Crystal record: In5N4 (R-3m)

This crystal was built from Sc5N4 (R-3m; itself a constructed crystal) by replacing Sc by In.

How was it computed?
Structure relaxed by r2SCAN+D3(BJ) in our DFT code. Relaxed separately: the hybrid HSE06+D3(BJ) (our DFT code) and rVV10 (our DFT code).

Computing times, on virtual CPUs of a shared AMD EPYC server
Method | k-points | One run
r2SCAN+D3(BJ) (our DFT code) | 12×12×12 | 2.1 min on 1 CPU
rVV10 (our DFT code) | 12×12×12 | 82 s on 1 CPU
r2SCAN (our DFT code) | 12×12×12 | 85 s on 1 CPU
HSE06+D3(BJ) (our DFT code) | 11×11×11 | 38 s on 16 CPUs
RPA@r2SCAN (VASP) | n/a | not given
One run is the wall time to compute the 9-atom cell from scratch, at fixed geometry with those k-points, plus any analysis of its bands, orbitals and charges, which differs between methods. The RPA's time for a cell covers about twenty starts of its program, on the primitive cell and several k-meshes, which count as one run.

A machine-learned potential finds that this structure, once disturbed, distorts and gains at least 28 meV per atom. HSE06+D3(BJ) (our DFT code): In tests on layered crystals, this functional made a layer's own lattice about 1% too small, and put the layers about 3% too close. HSE06+D3(BJ) tends to make a metal's bands too wide and its moments too large, so a GGA is often nearer to measurement. The density of states is a broadened average over interpolated bands, and can be 20% or more from the value at the Fermi level itself.

Where are the atoms?
data_In5N4
_symmetry_space_group_name_H-M 'R-3m'
_symmetry_Int_Tables_number 166
_cell_length_a 3.306
_cell_length_b 3.306
_cell_length_c 39.731
_cell_angle_alpha 90
_cell_angle_beta 90
_cell_angle_gamma 120
loop_
_atom_site_label
_atom_site_fract_x
_atom_site_fract_y
_atom_site_fract_z
N1 0 0 0.101
N2 0 0 0.2996
In1 0 0 0
In2 0 0 0.198
In3 0 0 0.4005

What is known of its stability?
At 0 K, r2SCAN+D3(BJ) finds no imaginary vibration at the zone centre. In r2SCAN+D3(BJ) it is unstable against its elements. The RPA's numerical error is about 5 meV per atom in a crystal with a clear gap and 15 in one without, or at times three times that, so it doesn't resolve smaller differences. In RPA@r2SCAN (VASP), at the r2SCAN+D3(BJ) geometry, this crystal's formation energy from the elements is 0.172 eV/atom.

What does the calculation predict?
Property | r2SCAN+D3(BJ) | HSE06+D3(BJ) | rVV10
Formation energy (eV/atom) | 0.067 | 0.183 | 0.269
Volume per atom (Å³) | 13.93 | 13.53 | 15.02
Density of states at E_F (states/eV per atom) | 0.07 | 0.07 | 0.09
Highest phonon at Γ (cm⁻¹) | 540 | n/a | 465

It has no band gap in r2SCAN+D3(BJ), and the states at the Fermi level are mainly In s, In p and N p. It has none in HSE06+D3(BJ) either.